Relaxed structures from a DFT study of these cases:
- the reaction Hf(OtBu)4 → Hf(OtBu)3* + OtBu* (Hf(OtBu)4 = tetrakis(tert-butoxo)hafnium) on amorphous Al2O3 with 7.2 OH per nm²
- the reaction O-H* + Hf(OtBu)4 → O-Hf(OtBu)3* + tBuOH (Hf(OtBu)4 = tetrakis(tert-butoxo)hafnium) on amorphous Al2O3 with 7.2 OH per nm²
- tetrakis(tert-butoxo)hafnium adsorbed on amorphous Al2O3 with 7.2 OH per nm²

They can include metastable forms and reference structures, such as a clean host or a free molecule. Learned potentials proposed many of the starting structures, and made any amorphous part.

A slab (Al72C16H64HfO126), relaxed in r2SCAN+rVV10 with the first 104 atoms held:
279
Lattice="14.9465 0 0 -0.4733 14.8365 0 0 0 35" pbc="T T F"
H 10.179 3.767 6
H 2.469 11.185 6
H 1.038 0.044 6.198
H 8.275 7.462 6.198
H 3.041 3.541 6.731
H 10.277 10.959 6.731
O 0.355 0.411 6.761
O 10.582 3.503 6.828
O 7.592 7.829 6.761
O 2.872 10.921 6.828
H 12.92 3.476 7.071
H 5.21 10.894 7.071
O 3.419 3.941 7.52
O 10.655 11.36 7.52
H 5.532 0.909 7.611
H 12.769 8.327 7.611
O 12.959 4.206 7.703
H 6.51 6.627 7.696
O 5.249 11.624 7.703
H 13.746 14.045 7.696
O 0.908 3.279 7.923
O 9.609 5.759 7.856
O 8.144 10.697 7.923
O 1.899 13.177 7.856
O 2.869 1.349 8.008
O 5.553 1.782 8.013
O 10.106 8.767 8.008
O 12.79 9.2 8.013
O 9.796 0.95 8.106
Al 0.861 1.464 8.097
Al 9.611 2.621 8.104
O 7.967 3.343 8.13
Al 11.228 4.802 8.081
O 2.086 8.368 8.106
Al 8.097 8.882 8.097
Al 1.901 10.039 8.104
O 0.257 10.761 8.13
Al 3.518 12.22 8.081
O 6.422 5.827 8.281
O 13.659 13.245 8.281
Al 8.092 5.105 8.485
Al 0.382 12.523 8.485
Al 4.02 2.601 8.626
O 11.853 6.381 8.639
Al 11.257 10.019 8.626
O 4.143 13.8 8.639
O 14.058 1.818 8.656
O 6.348 9.236 8.656
Al 2.06 4.405 8.78
Al 10.14 7.227 8.85
Al 9.296 11.824 8.78
Al 2.43 14.646 8.85
Al 14.329 3.702 8.858
Al 6.62 11.12 8.858
O 3.364 5.818 9.201
O 10.6 13.236 9.201
Al 6.812 2.434 9.336
O 10.482 3.667 9.326
Al 14.048 9.853 9.336
O 2.772 11.086 9.326
Al 10.332 0.011 9.432
O 1.192 0.202 9.424
Al 2.622 7.429 9.432
O 8.428 7.62 9.424
O 5.396 3.583 9.509
O 0.506 5.039 9.528
Al 5.085 5.312 9.5
O 12.633 11.001 9.509
O 7.743 12.458 9.528
Al 12.322 12.73 9.5
O 2.82 3.28 9.972
O 10.057 10.698 9.972
Al 12.64 7.015 10.114
Al 4.93 14.433 10.114
O 6.635 0.832 10.174
Al 13.199 1.684 10.16
O 8.344 5.219 10.245
O 13.872 8.251 10.174
Al 5.489 9.102 10.16
O 0.634 12.638 10.245
O 11.574 0.961 10.329
O 3.864 8.38 10.329
O 13.266 3.426 10.36
O 5.556 10.844 10.36
O 3.74 0.205 10.503
O 10.977 7.623 10.503
O 8.234 2.634 10.619
O 0.524 10.052 10.619
Al 7.493 6.852 10.739
O 1.411 7.275 10.674
Al -0.216 14.27 10.739
O 8.648 14.694 10.674
Al 9.451 3.925 10.781
Al 1.741 11.344 10.781
O 5.783 6.028 10.955
O 13.02 13.446 10.955
O 13.334 5.786 11.122
O 5.624 13.205 11.122
Al 0.322 5.853 11.183
Al 7.559 13.271 11.183
O 14.385 0.993 11.252
O 6.675 8.411 11.252
Al 7.978 1.094 11.604
Al 0.268 8.512 11.604
Al 2.639 3.546 11.636
Al 9.891 10.976 11.649
Al 12.506 4.326 11.704
Al 4.806 11.745 11.701
O 10.71 4.453 11.948
O 3 11.882 11.949
Al 2.936 0.404 12.084
Al 11.049 0.928 12.085
Al 10.158 7.85 12.085
Al 3.344 8.346 12.084
O 1.112 4.379 12.198
O 8.612 6.927 12.21
O 8.362 11.799 12.205
O 0.91 14.35 12.21
O 3.985 4.327 12.469
O 11.252 11.787 12.489
O 9.546 1.702 12.572
O 2.808 2.093 12.575
O 0.131 6.93 12.626
O 1.842 9.118 12.575
O 9.996 9.525 12.573
O 7.384 14.337 12.62
O 6.608 1.672 12.743
O 12.359 2.065 12.661
Al 5.149 5.741 12.688
O 13.887 9.147 12.744
O 4.661 9.459 12.663
Al 12.438 13.204 12.686
Al 13.955 1.262 12.895
Al 6.259 8.648 12.903
O 3.736 6.937 13.066
O 10.978 14.359 13.073
O 11.366 7.234 13.19
O 3.652 14.573 13.178
O 6.593 4.73 13.314
O 13.9 12.21 13.319
O 12.66 4.555 13.53
O 6.245 7.05 13.539
O 4.995 11.957 13.511
O 13.485 14.509 13.529
Al 7.791 6.183 13.644
Al 12.677 8.238 13.717
Al 0.119 13.725 13.719
Al 5.415 0.753 13.769
Al 6.613 3.069 13.819
Al 10.796 4.827 13.821
Al 13.927 10.553 13.819
Al 3.142 12.31 13.802
Al 0.676 3.856 13.887
Al 7.955 11.216 13.896
O 14.463 2.542 13.957
Al 3.648 3.407 14.019
O 6.77 9.926 13.965
Al 10.989 10.992 14.067
O 9.064 5.052 14.189
Al 9.471 2.03 14.318
Al 0.341 6.894 14.335
Al 1.8 9.473 14.324
O 1.413 12.597 14.35
Al 7.588 14.268 14.32
Al 4.855 10.203 14.444
O 5.03 2.414 14.476
Al 12.556 2.8 14.47
O 12.333 9.912 14.477
O 3.1 10.612 14.527
O 10.787 3.153 14.563
H 8.653 4.179 14.563
H 1.008 11.69 14.666
O 8.034 2.861 14.798
O 2.037 3.109 14.788
O 3.916 5.059 14.839
O 0.082 5.221 14.806
O 0.388 10.344 14.803
O 9.399 10.724 14.825
O 7.342 12.596 14.811
O 1.338 0.05 14.939
O 9.501 0.313 14.875
O 13.597 7.245 14.904
O 1.804 7.745 14.884
O 5.925 14.625 14.909
Al 3.537 6.993 14.955
O 8.545 7.276 14.962
O 11.324 12.6 14.958
Al 10.772 14.421 14.964
Al 13.142 5.458 15.084
Al 5.463 12.853 15.085
O 12.345 1.11 15.18
O 4.608 8.534 15.215
H 8.119 8.084 15.307
O 11.328 5.764 15.37
O 3.692 13.178 15.354
Al 1.531 1.641 15.678
H 4.007 5.058 15.815
Al 10.05 6.845 15.898
O 5.393 11.212 15.946
H 11.257 12.388 15.919
Al 2.162 13.931 15.88
O 13.091 3.825 15.952
H 12.528 1.042 16.128
O 10.679 8.509 16.129
H 11.604 8.773 16.056
H 4.892 8.548 16.16
O 3.025 0.876 16.4
H 13.898 3.447 16.358
H 6.044 4.324 16.419
Al 9.568 9.947 16.431
H 6.166 10.84 16.39
O 3.614 6.566 16.682
O 10.775 14.26 16.745
O 0.331 2.204 16.799
O 8.128 9.156 16.907
H 3.602 1.173 17.103
H 8.406 3.949 17.246
O 10.61 11.068 17.206
H 10.047 14.67 17.21
H 4.214 7.033 17.272
H 3.587 10.355 17.323
O 1.477 13.254 17.3
H 5.654 2.904 17.394
C 5.705 3.996 17.404
O 9.307 6.629 17.495
H 2.82 8.76 17.546
H 13.219 11.279 17.496
H 1.58 12.324 17.497
H 0.113 1.651 17.551
H 4.714 4.414 17.592
H 9.201 5.742 17.849
O 5.49 8.515 17.909
H 12.446 12.84 17.857
C 3.312 9.593 18.053
Hf 7.362 7.767 18.153
C 12.622 11.83 18.228
C 8.037 3.806 18.266
O 6.825 5.892 18.323
H 12.204 9.157 18.339
H 7.948 2.728 18.419
C 6.684 4.495 18.461
C 11.289 11.124 18.461
C 4.539 9.111 18.826
H 2.597 10.03 18.755
H 5.499 11.044 18.774
H 8.768 4.176 18.993
C 11.526 9.712 18.993
H 10.244 12.914 19.006
H 10.584 9.161 19.067
H 13.198 11.894 19.154
H 3.616 7.222 19.342
C 10.416 11.922 19.423
C 5.207 10.297 19.515
H 9.453 11.422 19.559
C 4.126 8.049 19.841
C 6.147 4.204 19.86
O 7.94 8.281 19.898
H 5.946 3.138 19.988
H 5.221 4.758 20.022
H 11.978 9.745 19.987
H 6.096 9.979 20.062
H 4.517 10.77 20.217
H 5.001 7.655 20.36
H 10.893 12.025 20.401
H 10.269 7.213 20.499
H 6.872 4.508 20.617
H 3.445 8.469 20.585
H 9.008 5.983 20.697
C 9.441 6.888 21.131
C 8.381 7.98 21.221
H 9.82 9.595 21.254
H 6.732 6.628 21.573
C 8.959 9.254 21.826
H 8.207 10.045 21.822
C 7.188 7.502 22.041
H 9.831 6.641 22.12
H 6.437 8.29 22.115
H 9.273 9.079 22.857
H 7.503 7.231 23.05

A slab (Al72C16H64HfO126), relaxed in r2SCAN+rVV10 with the first 104 atoms held:
279
Lattice="14.9465 0 0 -0.4733 14.8365 0 0 0 35" pbc="T T F"
H 10.179 3.767 6
H 2.469 11.185 6
H 1.038 0.044 6.198
H 8.275 7.462 6.198
H 3.041 3.541 6.731
H 10.277 10.959 6.731
O 0.355 0.411 6.761
O 10.582 3.503 6.828
O 7.592 7.829 6.761
O 2.872 10.921 6.828
H 12.92 3.476 7.071
H 5.21 10.894 7.071
O 3.419 3.941 7.52
O 10.655 11.36 7.52
H 5.532 0.909 7.611
H 12.769 8.327 7.611
O 12.959 4.206 7.703
H 6.51 6.627 7.696
O 5.249 11.624 7.703
H 13.746 14.045 7.696
O 0.908 3.279 7.923
O 9.609 5.759 7.856
O 8.144 10.697 7.923
O 1.899 13.177 7.856
O 2.869 1.349 8.008
O 5.553 1.782 8.013
O 10.106 8.767 8.008
O 12.79 9.2 8.013
O 9.796 0.95 8.106
Al 0.861 1.464 8.097
Al 9.611 2.621 8.104
O 7.967 3.343 8.13
Al 11.228 4.802 8.081
O 2.086 8.368 8.106
Al 8.097 8.882 8.097
Al 1.901 10.039 8.104
O 0.257 10.761 8.13
Al 3.518 12.22 8.081
O 6.422 5.827 8.281
O 13.659 13.245 8.281
Al 8.092 5.105 8.485
Al 0.382 12.523 8.485
Al 4.02 2.601 8.626
O 11.853 6.381 8.639
Al 11.257 10.019 8.626
O 4.143 13.8 8.639
O 14.058 1.818 8.656
O 6.348 9.236 8.656
Al 2.06 4.405 8.78
Al 10.14 7.227 8.85
Al 9.296 11.824 8.78
Al 2.43 14.646 8.85
Al 14.329 3.702 8.858
Al 6.62 11.12 8.858
O 3.364 5.818 9.201
O 10.6 13.236 9.201
Al 6.812 2.434 9.336
O 10.482 3.667 9.326
Al 14.048 9.853 9.336
O 2.772 11.086 9.326
Al 10.332 0.011 9.432
O 1.192 0.202 9.424
Al 2.622 7.429 9.432
O 8.428 7.62 9.424
O 5.396 3.583 9.509
O 0.506 5.039 9.528
Al 5.085 5.312 9.5
O 12.633 11.001 9.509
O 7.743 12.458 9.528
Al 12.322 12.73 9.5
O 2.82 3.28 9.972
O 10.057 10.698 9.972
Al 12.64 7.015 10.114
Al 4.93 14.433 10.114
O 6.635 0.832 10.174
Al 13.199 1.684 10.16
O 8.344 5.219 10.245
O 13.872 8.251 10.174
Al 5.489 9.102 10.16
O 0.634 12.638 10.245
O 11.574 0.961 10.329
O 3.864 8.38 10.329
O 13.266 3.426 10.36
O 5.556 10.844 10.36
O 3.74 0.205 10.503
O 10.977 7.623 10.503
O 8.234 2.634 10.619
O 0.524 10.052 10.619
Al 7.493 6.852 10.739
O 1.411 7.275 10.674
Al -0.216 14.27 10.739
O 8.648 14.694 10.674
Al 9.451 3.925 10.782
Al 1.741 11.344 10.782
O 5.783 6.028 10.955
O 13.02 13.446 10.955
O 13.334 5.786 11.122
O 5.624 13.205 11.122
Al 0.322 5.853 11.183
Al 7.559 13.271 11.183
O 14.385 0.993 11.252
O 6.675 8.411 11.252
Al 7.978 1.094 11.604
Al 0.268 8.512 11.604
Al 2.655 3.527 11.645
Al 9.896 10.985 11.645
Al 12.511 4.328 11.698
Al 4.794 11.751 11.712
O 2.989 11.905 11.942
O 10.706 4.456 11.957
Al 2.941 0.379 12.096
Al 11.051 0.918 12.083
Al 10.182 7.842 12.09
Al 3.344 8.335 12.072
O 1.111 4.375 12.165
O 8.631 6.933 12.2
O 8.371 11.809 12.215
O 0.898 14.366 12.204
O 3.987 4.342 12.489
O 11.264 11.752 12.499
O 9.553 1.707 12.562
O 2.835 2.067 12.57
O 0.141 6.923 12.621
O 1.847 9.13 12.564
O 10.073 9.534 12.59
O 7.396 14.329 12.622
O 12.37 2.036 12.674
Al 5.182 5.742 12.689
O 4.65 9.449 12.652
Al 12.421 13.182 12.679
O 6.614 1.651 12.763
O 13.932 9.121 12.826
Al 13.97 1.236 12.903
Al 6.242 8.65 12.9
O 3.707 6.916 13.057
O 10.951 14.333 13.059
O 11.404 7.228 13.17
O 6.659 4.753 13.278
O 13.927 12.202 13.322
O 3.585 14.541 13.31
O 12.699 4.522 13.509
O 6.232 7.053 13.53
O 4.996 11.953 13.5
O 13.455 14.472 13.505
Al 7.824 6.269 13.684
Al 0.127 13.722 13.714
Al 5.404 0.758 13.841
Al 6.647 3.092 13.788
Al 0.658 3.884 13.839
Al 10.826 4.823 13.814
Al 12.664 8.221 13.805
Al 13.858 10.564 13.806
Al 3.225 12.395 13.846
O 6.798 9.924 13.935
Al 7.885 11.3 13.903
O 14.501 2.514 13.973
Al 3.692 3.462 14.046
Al 10.885 10.845 14.041
Al 9.479 2.039 14.307
O 9.104 5.141 14.338
Al 0.334 6.901 14.327
Al 1.854 9.498 14.288
Al 7.549 14.286 14.325
Al 4.865 10.285 14.398
O 1.542 12.802 14.393
O 5.071 2.468 14.461
Al 12.561 2.778 14.468
O 10.8 3.151 14.546
O 12.312 9.9 14.5
O 3.094 10.666 14.535
H 8.665 4.215 14.643
O 2.054 3.232 14.724
O 8.076 2.932 14.771
O 0.089 5.227 14.796
O 0.408 10.435 14.808
O 9.275 10.545 14.8
O 9.497 0.326 14.866
O 4.072 5.113 14.886
Al 3.519 6.993 14.921
O 13.623 7.237 14.94
O 8.584 7.448 14.876
O 1.772 7.796 14.876
H 0.807 11.353 14.896
O 11.19 12.493 14.905
O 7.385 12.641 14.913
Al 10.732 14.393 14.928
O 1.125 0.146 14.951
O 5.937 14.674 14.96
Al 13.156 5.442 15.083
O 4.564 8.548 15.134
O 12.323 1.083 15.182
O 11.382 5.745 15.319
Al 1.518 1.741 15.579
Al 8.761 9.034 15.611
O 3.757 13.209 15.639
Al 2.164 14.107 15.574
Al 5.58 12.953 15.666
H 4.199 5.043 15.848
Al 9.856 6.506 15.835
O 13.115 3.797 15.939
O 5.445 11.108 15.917
H 11.202 12.442 15.879
O 3.128 1.016 15.964
H 12.658 0.958 16.079
H 4.849 8.498 16.055
H 13.928 3.413 16.331
O 10.282 8.29 16.323
H 6.22 10.672 16.328
H 3.795 1.064 16.734
H 5.023 3.048 16.744
O 3.545 6.66 16.67
O 10.818 14.075 16.69
O 0.391 2.253 16.812
O 7.553 9.462 16.777
H 2.73 10.232 16.845
H 10.772 8.548 17.103
H 8.018 14.734 17.068
H 8.211 12.254 17.171
O 9.164 5.891 17.281
H 3.055 7.236 17.255
O 1.822 13.612 17.299
H 10.242 14.557 17.282
H 7.323 8.807 17.439
H 9.249 4.971 17.523
O 5.712 13.274 17.478
H 0.733 2.589 17.642
H 6.509 2.692 17.605
C 5.473 3.011 17.736
H 5.055 9.85 17.743
H 2.022 8.918 17.832
C 2.304 9.975 17.817
H 1.11 14.017 17.803
H 2.85 2.882 17.866
H 7.236 0.733 17.983
O 4.64 0.762 17.971
H 1.396 10.566 17.958
C 7.513 14.784 18.033
H 5.471 4.015 18.169
C 7.828 12.301 18.191
Hf 3.709 13.568 18.271
H 7.351 11.35 18.426
C 6.852 13.452 18.361
C 4.697 2.038 18.625
H 4.476 8.478 18.723
C 4.628 9.56 18.699
H 8.729 0.203 18.794
C 3.274 2.573 18.826
O 3.565 11.701 18.821
C 3.316 10.312 18.91
H 8.679 12.44 18.863
H 2.651 1.799 19.274
H 3.276 3.452 19.475
H 5.34 9.824 19.486
C 6.305 13.439 19.785
H 6.431 1.608 19.852
O 2.944 14.23 19.941
C 5.395 1.926 19.978
H 5.833 12.478 20.002
H 5.584 14.247 19.952
H 1.178 12.33 20.067
H 0.284 13.858 20.14
H 2.548 8.853 20.298
C 2.755 9.926 20.279
H 5.405 2.901 20.471
H 1.828 10.454 20.5
H 7.105 13.596 20.51
H 4.876 1.214 20.617
C 0.934 13.181 20.701
H 3.476 10.139 21.069
C 2.211 13.914 21.112
H 1.693 1.005 21.183
H 3.439 12.185 21.482
H 0.376 12.827 21.571
C 2.312 0.377 21.825
C 3.093 13.064 22.02
H 3.207 0.938 22.099
H 3.965 13.645 22.33
H 1.75 0.162 22.737
H 2.556 12.745 22.916

A slab (Al72H28O122), relaxed in r2SCAN+rVV10 with the first 104 atoms held:
222
Lattice="14.9465 0 0 -0.4733 14.8365 0 0 0 35" pbc="T T F"
H 10.179 3.767 6
H 2.469 11.185 6
H 1.038 0.044 6.198
H 8.275 7.462 6.198
H 3.041 3.541 6.731
H 10.277 10.959 6.731
O 0.355 0.411 6.761
O 10.582 3.503 6.828
O 7.592 7.829 6.761
O 2.872 10.921 6.828
H 12.92 3.476 7.071
H 5.21 10.894 7.071
O 3.419 3.941 7.52
O 10.655 11.36 7.52
H 5.532 0.909 7.611
H 12.769 8.327 7.611
O 12.959 4.206 7.703
H 6.51 6.627 7.696
O 5.249 11.624 7.703
H 13.746 14.045 7.696
O 0.908 3.279 7.923
O 9.609 5.759 7.856
O 8.144 10.697 7.923
O 1.899 13.177 7.856
O 2.869 1.349 8.008
O 5.553 1.782 8.013
O 10.106 8.767 8.008
O 12.79 9.2 8.013
O 9.796 0.95 8.106
Al 0.861 1.464 8.097
Al 9.611 2.621 8.104
O 7.967 3.343 8.13
Al 11.228 4.802 8.081
O 2.086 8.368 8.106
Al 8.097 8.882 8.097
Al 1.901 10.039 8.104
O 0.257 10.761 8.13
Al 3.518 12.22 8.081
O 6.422 5.827 8.281
O 13.659 13.245 8.281
Al 8.092 5.105 8.485
Al 0.382 12.523 8.485
Al 4.02 2.601 8.626
O 11.853 6.381 8.639
Al 11.257 10.019 8.626
O 4.143 13.8 8.639
O 14.058 1.818 8.656
O 6.348 9.236 8.656
Al 2.06 4.405 8.78
Al 10.14 7.227 8.85
Al 9.296 11.824 8.78
Al 2.43 14.646 8.85
Al 14.329 3.702 8.858
Al 6.62 11.12 8.858
O 3.364 5.818 9.201
O 10.6 13.236 9.201
Al 6.812 2.434 9.336
O 10.482 3.667 9.326
Al 14.048 9.853 9.336
O 2.772 11.086 9.326
Al 10.332 0.011 9.432
O 1.192 0.202 9.424
Al 2.622 7.429 9.432
O 8.428 7.62 9.424
O 5.396 3.583 9.509
O 0.506 5.039 9.528
Al 5.085 5.312 9.5
O 12.633 11.001 9.509
O 7.743 12.458 9.528
Al 12.322 12.73 9.5
O 2.82 3.28 9.972
O 10.057 10.698 9.972
Al 12.64 7.015 10.114
Al 4.93 14.433 10.114
O 6.635 0.832 10.174
Al 13.199 1.684 10.16
O 8.344 5.219 10.245
O 13.872 8.251 10.174
Al 5.489 9.102 10.16
O 0.634 12.638 10.245
O 11.574 0.961 10.329
O 3.864 8.38 10.329
O 13.266 3.426 10.36
O 5.556 10.844 10.36
O 3.74 0.205 10.503
O 10.977 7.623 10.503
O 8.234 2.634 10.619
O 0.524 10.052 10.619
Al 7.493 6.852 10.739
O 1.411 7.275 10.674
Al -0.216 14.27 10.739
O 8.648 14.694 10.674
Al 9.451 3.925 10.782
Al 1.741 11.344 10.782
O 5.783 6.028 10.955
O 13.02 13.446 10.955
O 13.334 5.786 11.122
O 5.624 13.205 11.122
Al 0.322 5.853 11.183
Al 7.559 13.271 11.183
O 14.385 0.993 11.252
O 6.675 8.411 11.252
Al 7.978 1.094 11.604
Al 0.268 8.512 11.604
Al 2.663 3.558 11.641
Al 9.902 10.976 11.642
Al 12.512 4.326 11.703
Al 4.795 11.752 11.705
O 10.706 4.461 11.956
O 2.992 11.868 11.957
Al 2.947 0.417 12.093
Al 11.053 0.918 12.084
Al 10.179 7.833 12.089
Al 3.344 8.331 12.079
O 1.127 4.379 12.192
O 8.622 6.935 12.21
O 8.367 11.793 12.193
O 0.912 14.371 12.201
O 4.008 4.341 12.497
O 11.25 11.753 12.503
O 9.554 1.7 12.569
O 2.829 2.11 12.583
O 0.144 6.92 12.619
O 1.84 9.116 12.568
O 10.061 9.523 12.58
O 7.386 14.335 12.621
O 12.366 2.037 12.665
Al 5.188 5.746 12.69
O 4.65 9.448 12.672
Al 12.429 13.175 12.685
O 6.649 1.694 12.777
O 13.91 9.107 12.807
Al 13.965 1.231 12.902
Al 6.247 8.654 12.898
O 3.713 6.915 13.067
O 10.961 14.334 13.063
O 11.389 7.205 13.176
O 3.682 14.624 13.178
O 6.656 4.769 13.315
O 13.893 12.185 13.302
O 12.699 4.533 13.512
O 6.231 7.063 13.532
O 4.986 11.939 13.514
O 13.476 14.472 13.525
Al 7.823 6.288 13.709
Al 0.146 13.72 13.719
Al 5.43 0.79 13.796
Al 6.656 3.113 13.83
Al 10.837 4.851 13.814
Al 12.662 8.199 13.8
Al 13.846 10.549 13.798
Al 3.099 12.287 13.831
Al 0.688 3.833 13.872
Al 7.917 11.256 13.872
O 14.479 2.516 13.956
Al 3.674 3.422 14.038
O 6.78 9.921 13.961
Al 10.898 10.849 14.047
Al 9.488 2.051 14.312
O 9.114 5.164 14.35
Al 0.336 6.863 14.321
Al 1.81 9.458 14.297
Al 7.578 14.291 14.325
O 1.436 12.661 14.366
O 5.074 2.462 14.499
Al 12.567 2.785 14.459
O 10.805 3.168 14.539
O 12.303 9.876 14.497
Al 4.851 10.211 14.46
O 3.087 10.586 14.552
H 8.687 4.243 14.662
O 8.09 2.943 14.798
O 2.062 3.135 14.79
O 0.107 5.196 14.803
O 0.383 10.403 14.798
O 9.289 10.536 14.791
H 0.788 11.359 14.82
O 7.346 12.616 14.805
O 1.269 0.098 14.936
O 9.5 0.331 14.88
O 3.982 5.085 14.902
Al 3.506 6.97 14.934
O 13.631 7.215 14.93
O 8.569 7.465 14.917
O 1.767 7.761 14.885
O 11.198 12.493 14.91
Al 10.743 14.395 14.932
O 5.925 14.635 14.924
Al 13.163 5.428 15.098
Al 5.45 12.852 15.098
O 12.316 1.09 15.175
O 4.589 8.508 15.179
O 11.39 5.753 15.337
O 3.698 13.162 15.359
Al 1.558 1.654 15.683
Al 8.768 9.053 15.657
Al 2.107 13.892 15.785
O 13.118 3.787 15.945
H 4.029 5.021 15.873
Al 9.861 6.511 15.857
O 5.412 11.197 15.942
H 11.229 12.446 15.883
H 12.644 0.968 16.074
H 4.847 8.421 16.106
O 3.069 0.861 16.3
H 13.929 3.409 16.349
H 6.218 10.812 16.345
O 10.278 8.294 16.36
O 3.562 6.677 16.694
O 10.827 14.082 16.69
O 0.387 2.248 16.823
O 7.586 9.603 16.802
H 3.663 1.097 17.012
H 10.799 8.554 17.12
O 9.173 5.878 17.294
H 2.916 7.079 17.271
O 1.422 13.303 17.256
H 10.252 14.559 17.286
H 9.281 4.961 17.54
H 0.187 1.708 17.589
H 7.391 9.055 17.563
H 1.74 12.488 17.64
